Relaxed surfaces of Zr3AlC2 (P63/mmc)

Miller indices refer to the conventional cell with roughly a = 3.3 Å, c = 19.9 Å. A slab's termination, or an adsorbate's site, needn't be the most stable one. Unless it was free, the lattice is the bulk crystal's, which may come from another functional.

A (0001) slab with Cl added as an adsorbate (6 Al, 12 C, 1 Cl and 18 Zr atoms), relaxed in r2SCAN with the first 27 atoms held:
37
Lattice="0 5.777 0 -5.003 2.8885 0 0 0 32.5532" pbc="T T F"
Al 0 0 6.33
Al -1.668 2.889 6.33
Al -3.335 5.777 6.33
Zr -1.668 0.963 8.624
Zr -3.335 3.851 8.624
Zr 0 3.851 8.624
C -3.335 1.926 9.82
C 0 1.926 9.82
C -1.668 4.814 9.82
Zr 0 0 11.235
Zr -1.668 2.889 11.235
Zr -3.335 5.777 11.235
C -1.668 0.963 12.649
C -3.335 3.851 12.649
C 0 3.851 12.649
Zr -3.335 1.926 13.834
Zr 0 1.926 13.834
Zr -1.668 4.814 13.834
Al 0 0 16.219
Al -1.668 2.889 16.219
Al -3.335 5.777 16.219
Zr -3.335 1.926 18.604
Zr 0 1.926 18.604
Zr -1.668 4.814 18.604
C -1.668 0.963 19.789
C -3.335 3.851 19.789
C 0 3.851 19.789
Zr 0 0 21.196
Zr -1.668 2.888 21.191
Zr -3.335 5.777 21.191
C -3.356 1.937 22.635
C 0 1.902 22.635
C -1.647 4.826 22.635
Zr -1.656 0.956 23.768
Zr -3.346 3.845 23.768
Zr 0 3.864 23.768
Cl 0 0 25.653

A (0001) slab with Cl added as an adsorbate (6 Al, 12 C, 1 Cl and 18 Zr atoms), relaxed in r2SCAN with the first 27 atoms held:
37
Lattice="0 5.777 0 -5.003 2.8885 0 0 0 32.5532" pbc="T T F"
Al 0 0 6.33
Al -1.668 2.889 6.33
Al -3.335 5.777 6.33
Zr -1.668 0.963 8.624
Zr -3.335 3.851 8.624
Zr 0 3.851 8.624
C -3.335 1.926 9.82
C 0 1.926 9.82
C -1.668 4.814 9.82
Zr 0 0 11.235
Zr -1.668 2.889 11.235
Zr -3.335 5.777 11.235
C -1.668 0.963 12.649
C -3.335 3.851 12.649
C 0 3.851 12.649
Zr -3.335 1.926 13.834
Zr 0 1.926 13.834
Zr -1.668 4.814 13.834
Al 0 0 16.219
Al -1.668 2.889 16.219
Al -3.335 5.777 16.219
Zr -3.335 1.926 18.604
Zr 0 1.926 18.604
Zr -1.668 4.814 18.604
C -1.668 0.963 19.789
C -3.335 3.851 19.789
C 0 3.851 19.789
Zr -0.008 0.005 21.197
Zr -1.66 2.893 21.197
Zr -3.335 5.768 21.197
C -3.335 1.926 22.563
C 0 1.926 22.664
C -1.668 4.814 22.664
Zr -1.705 0.984 23.767
Zr -3.335 3.808 23.767
Zr -4.966 6.761 23.767
Cl -3.335 1.926 25.714

A (10-10) slab (8 Al, 16 C and 24 Zr atoms), relaxed in r2SCAN with the first 24 atoms held:
48
Lattice="3.3354 0 0 0 19.9385 0 0 0 29.4426" pbc="T T F"
C 1.668 1.414 12.314
C 1.668 8.555 12.314
Zr 1.668 12.569 12.314
Zr 1.668 17.339 12.314
Zr 0 0 13.277
Al 0 4.985 13.277
Zr 0 9.969 13.277
Al 0 14.954 13.277
Zr 1.668 2.599 14.24
Zr 1.668 7.37 14.24
C 1.668 11.384 14.24
C 1.668 18.524 14.24
C 0 1.414 15.203
C 0 8.555 15.203
Zr 0 12.569 15.203
Zr 0 17.339 15.203
Zr 1.668 0 16.166
Al 1.668 4.985 16.166
Zr 1.668 9.969 16.166
Al 1.668 14.954 16.166
Zr 0 2.599 17.128
Zr 0 7.37 17.128
C 0 11.384 17.128
C 0 18.524 17.128
Zr 1.668 2.589 8.643
Zr 1.668 7.381 8.643
Al 0 4.985 8.712
C 0 1.343 9.398
C 0 8.627 9.398
Zr 1.668 0.029 10.505
Zr 1.668 9.94 10.505
Al 1.668 4.985 10.832
Zr 0 2.642 11.359
Zr 0 7.327 11.359
C 0 11.378 11.367
C 0 18.53 11.367
C 1.668 1.409 18.075
C 1.668 8.561 18.075
Zr 1.668 12.611 18.083
Zr 1.668 17.297 18.083
Al 0 14.954 18.61
Zr 0 9.998 18.938
Zr 0 19.91 18.938
C 1.668 11.312 20.044
C 1.668 18.596 20.044
Al 1.668 14.954 20.73
Zr 0 12.558 20.8
Zr 0 17.35 20.8

A (10-12) slab (8 Al, 16 C and 24 Zr atoms), relaxed in r2SCAN with the first 20 atoms held:
48
Lattice="3.3354 0 0 0 20.7585 0 0 0 28.4692" pbc="T T F"
Zr 1.668 0.621 11.721
C 0 19.973 12.316
Zr 1.668 10.732 12.646
Zr 0 7.968 12.847
Zr 1.668 18.347 12.847
Zr 1.668 5.203 13.049
C 0 16.72 13.379
Zr 1.668 15.314 13.974
Al 1.668 2.376 14.235
C 1.668 9.058 14.166
Al 0 12.755 14.235
C 0 6.073 14.303
Zr 0 20.576 14.496
C 1.668 19.17 15.091
Zr 0 9.928 15.42
Zr 1.668 7.164 15.622
Zr 0 17.543 15.622
Zr 0 4.399 15.823
C 1.668 15.917 16.153
Zr 0 14.511 16.748
Zr 1.668 6.675 7.777
C 0 7.677 8.705
Zr 0 1.356 9.018
Al 1.668 3.829 9.064
C 1.668 20.742 9.503
Zr 1.668 8.695 10.184
Zr 0 19.15 10.187
Zr 0 5.956 10.324
C 1.668 17.533 10.605
Zr 0 16.15 11.192
Al 0 3.174 11.437
C 0 9.791 11.399
C 1.668 6.917 11.564
Al 1.668 13.548 11.776
Al 0 1.584 16.693
C 0 8.214 16.905
Al 1.668 11.958 17.032
C 1.668 5.341 17.07
Zr 1.668 19.74 17.277
C 0 18.357 17.864
Zr 1.668 9.176 18.145
Zr 0 6.436 18.285
Zr 1.668 16.74 18.283
C 0 15.148 18.966
Al 0 11.303 19.405
Zr 1.668 13.776 19.451
C 1.668 7.454 19.764
Zr 0 8.456 20.692

A (10-17) slab (12 Al, 24 C and 36 Zr atoms), relaxed in r2SCAN with the first 26 atoms held:
72
Lattice="3.3354 0 0 1.6677 28.3967 0 0 0 26.8239" pbc="T T F"
Zr 3.335 2.886 11.211
C 3.335 0.522 11.556
Zr 1.668 12.86 11.727
Al 1.668 23.67 11.718
C 3.335 14.378 11.894
Zr 1.668 26.716 12.065
Zr 1.668 16.056 12.225
Zr 1.668 5.397 12.386
C 3.335 17.735 12.556
Al 1.668 8.443 12.732
Zr 1.668 19.253 12.724
C 1.668 3.194 12.895
Zr 1.668 0.83 13.239
C 3.335 26.862 13.584
Al 3.335 21.613 13.746
Zr 3.335 10.803 13.755
C 1.668 12.321 13.922
Zr 3.335 24.659 14.093
Zr 3.335 14 14.254
Zr 3.335 3.34 14.414
C 1.668 15.678 14.585
Al 3.335 6.386 14.761
Zr 3.335 17.196 14.752
C 3.335 1.137 14.923
Zr 1.668 27.17 15.268
C 1.668 24.805 15.613
Zr 1.668 17.068 7.715
C 3.335 4.429 7.77
C 3.335 18.499 7.863
Zr 3.335 2.465 8.043
Zr 1.668 9.402 8.329
Zr 1.668 20.169 8.287
C 3.335 21.85 8.428
Al 1.668 26.632 8.592
Zr 1.668 23.3 8.686
Al 1.668 12.308 8.867
Zr 1.668 5.025 8.997
C 1.668 7.496 9.032
C 1.668 2.542 9.498
Zr 3.335 14.896 9.705
C 1.668 16.428 9.837
Zr 1.668 0.322 10.061
Zr 3.335 18.122 10.237
Al 3.335 25.221 10.153
Zr 3.335 7.481 10.378
C 1.668 19.798 10.512
Al 3.335 10.554 10.62
Zr 3.335 21.357 10.726
C 3.335 5.275 10.901
Zr 1.668 8.703 15.748
Al 1.668 19.557 15.886
C 3.335 10.259 15.97
Zr 1.668 11.934 16.241
Zr 1.668 22.57 16.15
Al 1.668 4.829 16.327
Zr 1.668 1.309 16.444
C 3.335 13.626 16.644
Zr 1.668 15.158 16.773
C 3.335 27.501 17.03
Zr 3.335 25.116 17.262
Al 3.335 17.756 17.6
C 3.335 22.83 17.739
Zr 3.335 6.751 17.793
Al 3.335 3.42 17.883
C 1.668 8.202 18.048
Zr 3.335 9.883 18.192
Zr 3.335 20.655 18.238
Zr 1.668 27.481 18.494
C 1.668 11.555 18.616
Zr 3.335 12.984 18.764
C 1.668 25.399 18.809
Zr 1.668 23.298 19.215

A (20-21) slab (16 Al, 32 C and 48 Zr atoms), relaxed in r2SCAN with the first 60 atoms held:
96
Lattice="3.3354 0 0 1.6677 39.9814 0 0 0 30.4329" pbc="T T F"
C 3.335 11.076 11.804
Al 1.668 24.649 11.821
Zr 3.335 37.041 11.754
C 1.668 1.063 12.044
Zr 1.668 29.621 12.182
C 3.335 18.197 12.319
Al 1.668 34.592 12.542
C 1.668 8.185 12.56
Zr 3.335 22.201 12.609
Zr 1.668 12.188 12.85
Zr 1.668 39.564 12.902
Zr 3.335 26.959 12.954
Zr 1.668 16.946 13.194
C 3.335 30.962 13.244
Al 3.335 4.554 13.262
C 1.668 20.949 13.484
Zr 3.335 9.526 13.622
C 3.335 38.084 13.76
Zr 1.668 2.106 14.05
Al 3.335 14.497 13.982
C 1.668 28.071 14
Zr 3.335 19.469 14.342
Zr 1.668 32.074 14.29
Zr 1.668 6.864 14.395
Zr 1.668 36.832 14.635
C 1.668 10.867 14.685
Al 3.335 24.441 14.702
C 3.335 0.854 14.925
Zr 3.335 29.412 15.063
C 1.668 17.989 15.2
C 3.335 7.976 15.44
Al 3.335 34.384 15.423
Zr 1.668 21.992 15.49
Zr 3.335 11.979 15.73
Zr 1.668 26.75 15.835
Zr 3.335 39.355 15.783
Al 1.668 4.346 16.143
Zr 3.335 16.737 16.075
C 1.668 30.753 16.125
C 3.335 20.741 16.365
Zr 1.668 9.317 16.503
C 1.668 37.875 16.641
Zr 3.335 1.897 16.931
Al 1.668 14.289 16.863
C 3.335 27.862 16.881
Zr 1.668 19.26 17.223
Zr 3.335 31.866 17.171
Zr 3.335 6.655 17.276
Zr 3.335 36.624 17.516
C 3.335 10.658 17.566
Al 1.668 24.232 17.583
C 1.668 0.646 17.806
Zr 1.668 29.203 17.943
C 3.335 17.78 18.081
C 1.668 7.767 18.321
Al 1.668 34.175 18.304
Zr 3.335 21.783 18.371
Zr 1.668 11.771 18.611
Zr 3.335 26.541 18.716
Zr 1.668 39.147 18.664
Zr 1.668 2.501 8.467
Al 3.335 4.886 8.701
Zr 1.668 7.282 8.809
C 3.335 1.202 9.135
Al 3.335 24.793 9.603
C 3.335 8.468 9.655
Zr 1.668 22.333 9.841
Zr 3.335 39.793 10.136
Zr 1.668 27.185 10.175
C 3.335 21.083 10.576
Al 1.668 4.732 10.815
Zr 1.668 9.701 10.852
C 1.668 38.297 10.899
C 3.335 28.347 11.07
Zr 3.335 2.355 11.179
Zr 3.335 7.031 11.515
Zr 1.668 19.675 11.578
Zr 1.668 16.483 18.945
C 3.335 30.488 18.984
C 1.668 20.526 19.23
Zr 3.335 9.127 19.277
Al 3.335 14.094 19.293
C 3.335 37.717 19.586
C 1.668 27.659 19.754
Zr 3.335 19.028 19.987
Zr 1.668 31.681 19.991
Zr 1.668 36.442 20.317
C 1.668 10.357 20.479
Zr 3.335 29.03 20.704
Al 3.335 34.021 20.766
C 1.668 17.634 20.992
Zr 3.335 11.547 21.318
Al 1.668 13.945 21.41
Zr 3.335 16.333 21.653
C 1.668 30.319 21.929
Zr 3.335 31.497 22.633

A (10-11) slab (8 Al, 16 C and 24 Zr atoms), relaxed in r2SCAN with the first 26 atoms held:
48
Lattice="3.3354 0 0 1.6677 20.1466 0 0 0 29.4278" pbc="T T F"
C 1.668 0.71 11.753
Al 1.668 14.385 11.788
C 3.335 10.714 12.229
Zr 1.668 19.318 12.503
C 1.668 7.776 12.776
Al 3.335 4.105 13.217
C 3.335 17.78 13.253
Zr 1.668 11.748 13.352
Zr 1.668 1.606 13.828
Zr 3.335 9.038 13.932
Zr 1.668 16.47 14.036
Zr 1.668 6.327 14.512
C 3.335 0.295 14.611
Al 3.335 13.971 14.647
C 1.668 10.3 15.088
Zr 3.335 18.904 15.361
C 3.335 7.362 15.635
Al 1.668 3.691 16.076
C 1.668 17.366 16.111
Zr 3.335 11.334 16.21
Zr 3.335 1.192 16.687
Zr 1.668 8.624 16.791
Zr 3.335 16.056 16.894
Zr 3.335 5.913 17.371
Al 1.668 13.557 17.505
C 3.335 20.028 17.47
Zr 1.668 2.427 8.286
Al 3.335 4.778 8.693
C 3.335 1.082 8.855
Zr 1.668 7.154 8.969
Zr 3.335 19.777 9.748
C 3.335 8.27 9.9
C 1.668 18.229 10.389
Al 1.668 4.465 10.789
Zr 3.335 2.071 10.985
Zr 3.335 16.932 11.136
Zr 1.668 9.421 11.18
Zr 3.335 6.707 11.65
C 3.335 9.832 17.919
Zr 1.668 18.492 18.102
C 1.668 6.954 18.484
Zr 1.668 10.951 19.013
C 3.335 16.998 19.001
Zr 3.335 8.256 19.531
Zr 1.668 15.705 19.664
Al 3.335 13.24 19.945
C 1.668 9.451 20.848
Zr 3.335 10.578 21.631

A (20-23) slab (16 Al, 32 C and 48 Zr atoms), relaxed in r2SCAN with the first 54 atoms held:
96
Lattice="3.3354 0 0 1.6677 40.8076 0 0 0 29.7828" pbc="T T F"
Al 3.335 24.355 11.734
Zr 3.335 6.384 11.77
Zr 3.335 16.535 12.005
Zr 1.668 39.581 12.087
Zr 1.668 21.819 12.168
Al 1.668 13.999 12.44
Zr 1.668 31.97 12.404
C 3.335 10.306 12.622
C 3.335 37.994 12.727
Zr 3.335 29.226 12.792
C 3.335 20.457 12.858
C 1.668 7.337 12.963
Al 3.335 3.644 13.145
Zr 1.668 26.481 13.181
Zr 1.668 36.632 13.417
Zr 1.668 18.87 13.498
Zr 1.668 1.109 13.58
Zr 1.668 11.26 13.815
Al 3.335 34.097 13.851
C 1.668 30.403 14.034
C 3.335 17.284 14.139
Zr 3.335 8.515 14.204
C 1.668 40.554 14.269
C 3.335 27.435 14.374
Zr 1.668 5.771 14.593
Al 1.668 23.741 14.557
Zr 1.668 15.921 14.828
Zr 3.335 38.967 14.909
Zr 3.335 21.206 14.991
Zr 3.335 31.357 15.226
Al 3.335 13.386 15.262
C 1.668 9.693 15.445
C 1.668 37.381 15.55
Zr 1.668 28.612 15.615
C 1.668 19.844 15.68
C 3.335 6.724 15.785
Al 1.668 3.031 15.968
Zr 3.335 25.868 16.004
Zr 3.335 36.018 16.239
Zr 3.335 18.257 16.321
Zr 3.335 0.495 16.402
Zr 3.335 10.646 16.637
Al 1.668 33.483 16.674
C 3.335 29.79 16.856
Zr 1.668 7.902 17.026
C 1.668 16.67 16.961
C 3.335 39.941 17.092
C 1.668 26.821 17.196
Zr 3.335 5.157 17.415
Al 3.335 23.128 17.379
Zr 3.335 15.308 17.651
Zr 1.668 38.354 17.732
Zr 1.668 20.593 17.814
Zr 1.668 30.743 18.049
Zr 1.668 27.591 7.824
Zr 1.668 2.299 8.12
C 3.335 0.912 8.58
Al 3.335 4.623 8.706
C 3.335 28.657 8.68
Zr 1.668 6.985 9.124
Al 1.668 24.834 9.321
Zr 3.335 22.362 9.428
Zr 3.335 40.206 9.369
C 1.668 38.609 9.908
C 1.668 21.025 10.003
C 3.335 8.042 10.123
Zr 1.668 29.772 10.084
Zr 3.335 27.049 10.414
Zr 3.335 37.274 10.581
Zr 3.335 1.748 10.777
Al 1.668 4.167 10.78
Zr 3.335 19.475 10.792
C 3.335 30.947 11.222
C 1.668 17.901 11.326
Al 1.668 34.718 11.346
C 1.668 0.314 11.441
Zr 1.668 9.102 11.483
C 1.668 28.092 11.583
Al 1.668 12.78 18.104
C 3.335 9.029 18.238
Zr 3.335 28.032 18.328
C 3.335 36.8 18.439
C 3.335 19.226 18.492
C 1.668 6.117 18.599
Zr 1.668 17.652 19.027
Zr 1.668 35.434 18.988
Al 3.335 32.971 19.143
Zr 1.668 10.068 19.408
Zr 3.335 7.342 19.734
C 1.668 29.116 19.747
C 3.335 16.104 19.817
Zr 1.668 14.768 20.393
Al 3.335 12.287 20.509
Zr 3.335 30.171 20.621
C 1.668 8.442 21.132
Zr 3.335 9.511 21.993

A (10-17) slab (12 Al, 24 C and 36 Zr atoms), relaxed in r2SCAN with the first 27 atoms held:
72
Lattice="3.3354 0 0 1.6677 28.3967 0 0 0 27.0067" pbc="T T F"
C 3.335 4.636 11.394
Zr 1.668 16.974 11.565
Al 1.668 27.783 11.556
C 3.335 18.491 11.732
Zr 3.335 2.432 11.903
Zr 1.668 20.17 12.063
Zr 1.668 9.51 12.224
C 3.335 21.848 12.394
Al 1.668 12.556 12.57
Zr 1.668 23.366 12.562
C 1.668 7.307 12.732
Zr 1.668 4.943 13.077
C 1.668 2.579 13.422
Zr 3.335 14.917 13.593
Al 3.335 25.726 13.584
C 1.668 16.434 13.76
Zr 1.668 0.376 13.931
Zr 3.335 18.113 14.091
Zr 3.335 7.454 14.252
C 1.668 19.792 14.423
Al 3.335 10.5 14.598
Zr 3.335 21.309 14.59
C 3.335 5.251 14.761
Zr 3.335 2.886 15.106
C 3.335 0.522 15.45
Zr 1.668 12.86 15.621
Al 1.668 23.67 15.613
Zr 1.668 21.181 7.552
C 3.335 22.614 7.702
Zr 3.335 6.59 7.944
Zr 1.668 24.282 8.126
Zr 1.668 13.437 8.185
C 3.335 25.968 8.28
Al 3.335 2.42 8.413
Zr 1.668 27.418 8.529
Al 1.668 16.363 8.717
C 1.668 11.472 8.833
Zr 1.668 9.163 9.052
C 1.668 6.703 9.325
Zr 3.335 19.004 9.54
C 1.668 20.536 9.673
Zr 1.668 4.471 9.887
Al 1.668 0.969 9.968
Zr 3.335 22.231 10.074
Zr 3.335 11.614 10.226
C 1.668 23.911 10.346
Al 3.335 14.639 10.471
Zr 3.335 25.462 10.57
C 3.335 9.374 10.661
Zr 3.335 7.015 11.049
C 3.335 14.398 15.824
Zr 1.668 26.701 15.985
Zr 1.668 16.067 16.085
Al 1.668 8.952 16.186
Zr 1.668 5.44 16.273
C 3.335 17.749 16.478
Zr 1.668 19.278 16.606
C 1.668 3.24 16.848
Zr 1.668 0.867 17.141
Al 3.335 21.841 17.4
Zr 3.335 10.892 17.641
C 3.335 26.961 17.574
Al 3.335 7.524 17.724
C 1.668 12.341 17.907
Zr 3.335 14.029 18.054
Zr 3.335 3.259 18.316
Zr 3.335 24.723 18.296
C 1.668 15.699 18.468
C 3.335 1.236 18.628
Zr 3.335 17.131 18.604
Zr 1.668 27.343 19.056
C 1.668 25.264 19.446

A (11-28) slab (16 Al, 32 C and 48 Zr atoms), relaxed in r2SCAN:
96
Lattice="5.777 0 0 0 23.9903 0 0 0 25.901" pbc="T T F"
C 2.192 9.294 7.644
C 3.585 21.289 7.644
Zr 2.088 4.212 8.155
Zr 2.961 7.368 8.196
Zr 3.823 10.365 8.162
Zr 3.689 16.208 8.155
Zr 2.816 19.363 8.196
Zr 1.954 22.36 8.162
C 3.855 5.208 8.716
C 1.922 17.203 8.716
C 4.767 8.481 8.891
C 1.01 20.476 8.891
Al 3.643 0.714 8.987
Al 2.134 12.709 8.987
Zr 0.984 9.517 9.397
Zr 4.793 21.513 9.397
Zr 4.832 3.319 9.506
Zr 5.754 6.418 9.498
Zr 0.945 15.315 9.506
Zr 0.023 18.413 9.498
Al 0.341 0.175 9.926
Al 5.436 12.17 9.926
C 1.009 4.291 10.024
C 4.768 16.286 10.024
C 1.955 7.587 10.203
C 3.822 19.582 10.203
Zr 1.964 2.389 10.853
Zr 2.907 5.503 10.905
Zr 3.813 14.384 10.853
Zr 2.87 17.498 10.905
Zr 3.9 8.594 10.962
Zr 1.877 20.589 10.962
Al 2.879 11.325 11.102
Al 2.898 23.32 11.102
C 3.874 3.424 11.496
C 1.903 15.419 11.496
C 4.862 6.662 11.616
C 0.915 18.658 11.616
Zr 4.786 1.474 12.208
Zr 0.991 13.469 12.208
Zr 0.016 4.577 12.26
Zr 1.017 7.68 12.286
Al 0.069 10.549 12.278
Zr 5.761 16.573 12.26
Zr 4.76 19.675 12.286
Al 5.708 22.544 12.278
C 0.958 2.481 12.884
C 4.819 14.476 12.884
C 1.93 5.743 13.017
C 3.847 17.738 13.017
Zr 1.872 0.544 13.615
Zr 2.873 3.647 13.641
Al 2.957 9.67 13.623
Zr 3.905 12.539 13.615
Zr 2.904 15.642 13.641
Al 2.82 21.665 13.623
Zr 3.88 6.75 13.693
Zr 1.897 18.745 13.693
C 3.804 1.562 14.285
C 1.973 13.557 14.285
C 4.791 4.8 14.405
C 0.986 16.795 14.405
Al 5.768 8.894 14.799
Al 0.009 20.89 14.799
Zr 1.011 11.625 14.939
Zr 4.766 23.621 14.939
Zr 5.759 2.721 14.996
Zr 0.925 5.835 15.048
Zr 0.018 14.716 14.996
Zr 4.852 17.831 15.048
C 0.933 0.637 15.698
C 4.844 12.632 15.698
C 1.88 3.933 15.877
C 3.897 15.929 15.877
Al 2.548 8.049 15.975
Al 3.229 20.044 15.975
Zr 2.912 1.806 16.403
Zr 3.833 4.905 16.395
Zr 2.865 13.801 16.403
Zr 1.944 16.9 16.395
Zr 3.872 10.702 16.504
Zr 1.905 22.697 16.504
Al 5.022 7.51 16.914
Al 0.755 19.506 16.914
C 1.879 11.738 17.01
C 3.898 23.733 17.01
C 4.811 3.017 17.185
C 0.966 15.012 17.185
Zr 5.705 0.857 17.705
Zr 0.801 4.012 17.746
Zr 0.935 9.855 17.739
Zr 0.072 12.852 17.705
Zr 4.976 16.007 17.746
Zr 4.842 21.85 17.739
C 5.081 10.925 18.257
C 0.696 22.92 18.257

A (10-18) slab (12 Al, 24 C and 36 Zr atoms), relaxed in r2SCAN with the first 26 atoms held:
72
Lattice="3.3354 0 0 0 30.5209 0 0 0 25.855" pbc="T T F"
Zr 1.668 13.994 10.807
Zr 0 5.495 11.274
Zr 0 28.526 11.436
C 1.668 6.998 11.542
C 0 26.294 11.797
Al 0 1.021 11.984
Zr 0 8.651 11.984
Al 0 16.282 11.984
Zr 0 23.912 11.984
C 0 21.53 12.171
C 1.668 10.304 12.426
Zr 0 19.298 12.532
Zr 0 11.807 12.694
Zr 1.668 3.308 13.161
Zr 1.668 26.339 13.323
C 0 4.811 13.429
C 1.668 24.107 13.684
Zr 1.668 6.464 13.871
Al 1.668 14.095 13.871
Zr 1.668 21.725 13.871
Al 1.668 29.355 13.871
C 1.668 19.343 14.058
C 0 8.117 14.313
Zr 1.668 17.111 14.419
Zr 1.668 9.62 14.581
Zr 0 1.121 15.048
Zr 0 9.931 7.541
Zr 0 2.15 7.653
C 1.668 11.35 7.779
C 0 0.128 8.123
Zr 0 12.989 8.305
Al 0 5.037 8.392
Zr 0 28.212 8.353
C 0 25.948 8.549
C 1.668 14.663 8.558
Zr 0 23.86 8.74
Zr 0 16.092 8.919
Al 0 19.444 9.088
Zr 1.668 7.641 9.387
Zr 1.668 0.189 9.518
C 0 9.16 9.62
C 1.668 28.434 9.815
Al 1.668 3.206 10.025
Zr 1.668 10.822 10.128
Zr 1.668 26.114 10.093
C 1.668 23.718 10.196
C 0 12.471 10.503
Al 1.668 17.917 10.518
Zr 1.668 21.478 10.636
Zr 0 24.158 15.219
Al 0 27.72 15.337
C 1.668 2.645 15.352
Zr 0 4.294 15.727
C 0 21.919 15.659
Al 0 11.91 15.83
Zr 0 19.523 15.762
C 0 17.203 16.04
C 1.668 5.956 16.235
Zr 0 14.926 16.337
Zr 0 7.475 16.468
Al 1.668 26.193 16.767
Zr 1.668 29.545 16.936
Zr 1.668 21.777 17.115
C 0 0.453 17.297
C 1.668 19.689 17.306
Al 1.668 10.079 17.463
Zr 1.668 17.424 17.502
Zr 1.668 2.126 17.55
C 1.668 14.987 17.732
C 0 3.766 18.076
Zr 1.668 12.966 18.202
Zr 1.668 5.184 18.314

A (10-16) slab (10 Al, 20 C and 30 Zr atoms), relaxed in r2SCAN with the first 22 atoms held:
60
Lattice="3.3354 0 0 0 26.4179 0 0 0 25.4471" pbc="T T F"
Zr 1.668 1.839 10.882
Zr 0 15.048 10.882
C 1.668 16.747 11.083
Zr 0 18.273 11.133
C 1.668 25.926 11.407
Zr 0 4.433 11.86
Al 0 7.496 11.972
Al 1.668 20.705 11.972
Zr 1.668 23.769 12.083
C 0 2.275 12.536
Zr 1.668 9.928 12.81
C 0 11.454 12.86
Zr 1.668 13.153 13.062
Zr 0 26.362 13.062
C 0 14.852 13.263
Zr 1.668 16.378 13.313
C 0 24.031 13.587
Zr 1.668 2.538 14.04
Al 1.668 5.601 14.152
Al 0 18.81 14.152
Zr 0 21.874 14.263
C 1.668 0.38 14.716
Zr 0 8.021 7.532
Zr 1.668 1.177 7.818
Al 0 10.97 7.861
C 0 6.112 8.325
Zr 1.668 13.728 8.459
C 0 15.224 8.499
Al 1.668 23.483 8.615
Zr 0 3.824 8.724
Zr 1.668 16.887 8.799
C 0 18.616 8.821
Zr 1.668 20.068 8.964
C 0 1.399 9.187
Zr 1.668 6.367 9.703
Al 1.668 9.4 9.72
Zr 0 25.64 9.918
C 1.668 4.17 10.31
Al 0 22.131 10.27
Zr 0 11.83 10.651
C 1.668 13.359 10.673
Zr 0 8.014 14.942
C 1.668 9.582 15.05
Zr 0 11.261 15.203
Zr 1.668 24.508 15.252
C 1.668 12.972 15.464
Zr 0 14.505 15.477
C 1.668 22.236 15.838
Al 0 4.032 16.026
Al 1.668 17.12 16.074
Zr 0 0.595 16.199
Zr 1.668 20.059 16.729
C 0 24.992 16.69
Zr 1.668 6.254 17.11
C 0 7.706 17.25
Zr 1.668 9.393 17.29
Zr 0 22.73 17.288
C 0 11.082 17.596
Zr 1.668 12.522 17.63
C 0 20.692 17.836

A (10-16) slab (10 Al, 20 C and 30 Zr atoms), relaxed in r2SCAN with the first 22 atoms held:
60
Lattice="3.3354 0 0 0 26.4179 0 0 0 25.9003" pbc="T T F"
C 0 22.432 10.971
Zr 1.668 23.958 11.022
C 0 5.193 11.296
Zr 1.668 10.118 11.749
Al 1.668 13.181 11.86
Al 0 26.39 11.86
Zr 0 3.036 11.972
C 1.668 7.96 12.425
Zr 0 15.613 12.698
C 1.668 17.139 12.749
Zr 1.668 5.629 12.95
Zr 0 18.838 12.95
C 1.668 20.537 13.151
Zr 0 22.063 13.202
C 1.668 3.298 13.476
Zr 0 8.223 13.929
Al 0 11.286 14.04
Al 1.668 24.495 14.04
Zr 1.668 1.141 14.152
C 0 6.065 14.605
Zr 1.668 13.718 14.878
C 0 15.244 14.929
Zr 0 6.588 7.741
C 1.668 11.458 8.236
Al 0 2.81 8.416
Zr 0 19.477 8.387
C 1.668 20.915 8.409
Zr 1.668 9.402 8.633
Zr 0 22.609 8.702
C 1.668 24.305 8.711
Zr 0 25.764 8.863
C 1.668 6.996 9.05
Zr 0 12.018 9.362
Zr 1.668 4.839 9.834
Al 0 14.955 9.922
Al 1.668 1.448 10.095
C 0 9.806 10.209
Zr 1.668 17.497 10.537
C 0 19.038 10.553
Zr 0 7.502 10.772
Zr 1.668 20.735 10.81
Zr 0 3.756 15.128
Zr 1.668 16.941 15.091
C 0 18.638 15.348
Zr 1.668 20.179 15.364
C 0 1.453 15.692
Al 1.668 9.81 15.805
Al 0 22.721 15.978
Zr 1.668 6.42 16.066
Zr 0 25.658 16.539
C 1.668 4.263 16.85
Zr 0 11.912 17.038
C 1.668 13.372 17.189
Zr 0 15.067 17.198
Zr 1.668 1.856 17.267
Al 0 8.448 17.485
C 1.668 16.761 17.492
Zr 0 18.199 17.514
C 1.668 26.219 17.664
Zr 0 4.67 18.159
